Relaxed point defects in CuInMgTe3 (C2221)

Each is one defect in a periodic cell, named by the atoms that it adds and removes. Nearby atoms may have rearranged, and its site needn't be the most stable one. Unless it was free, the lattice is the bulk crystal's, which may come from another functional.

Mg in place of one Te atom (Cu8In8Mg9Te23, charge -3, atomic moments summing to 0.6 μB), relaxed in r2SCAN+rVV10:
48
Lattice="9.4498 -3.1353 -6.2735 9.4498 -3.1353 6.2735 -9.4498 -9.4058 0" pbc="T T T"
Te 5.783 -8.181 -4.769
Te 9.834 -4.324 -4.759
Mg 0.475 -10.657 -4.52
Mg 3.945 -12.477 -3.937
In 3.106 -9.482 -3.373
Cu 7.473 -9.45 -3.194
Mg 4.682 -6.193 -3.177
Cu 8.192 -2.964 -3.186
In 10.982 -6.278 -3
Te 5.627 -10.955 -2.063
Te 6.567 -4.564 -1.822
Te 9.271 -8.168 -1.669
Te 0.241 -10.97 -1.585
Te -3.133 -7.721 -1.629
Te -0.069 -4.811 -1.499
Te 12.624 -4.547 -1.547
Te 3.254 -1.498 -1.495
Te 3.136 -7.444 -1.265
In 8.087 -11.825 -0.451
In -1.574 -9.474 -0.06
Mg 4.713 -9.313 -0.05
Cu 1.587 -12.559 -0.043
Cu 10.876 -9.509 -0.043
Mg -5.419 -6.962 0.034
In 7.954 -6.275 -0.009
Mg 14.355 -6.171 -0.034
Mg 4.874 -3.233 -0.015
Cu 1.353 -6.17 0.144
Cu -7.224 -9.066 0.239
In -1.622 -3.166 0.428
Te 12.514 -7.827 1.337
Te 6.668 -14.044 1.483
Te 3.122 -11.056 1.462
Te 3.088 -4.797 1.544
Te -0.179 -7.63 1.63
Te 9.497 -4.47 1.566
Te -3.111 -11.05 1.739
Te 6.501 -8.037 1.677
Te 9.845 -10.932 1.868
Mg 4.904 -12.594 3.025
In 1.501 -9.403 3.086
Cu 8.076 -9.53 3.2
Mg 4.807 -6.34 3.173
In 11.002 -6.287 3.189
Cu 8.015 -3.121 3.245
Te 6.453 -4.655 4.633
Te 3.073 -7.833 4.791
Te 0.266 -11.216 4.856
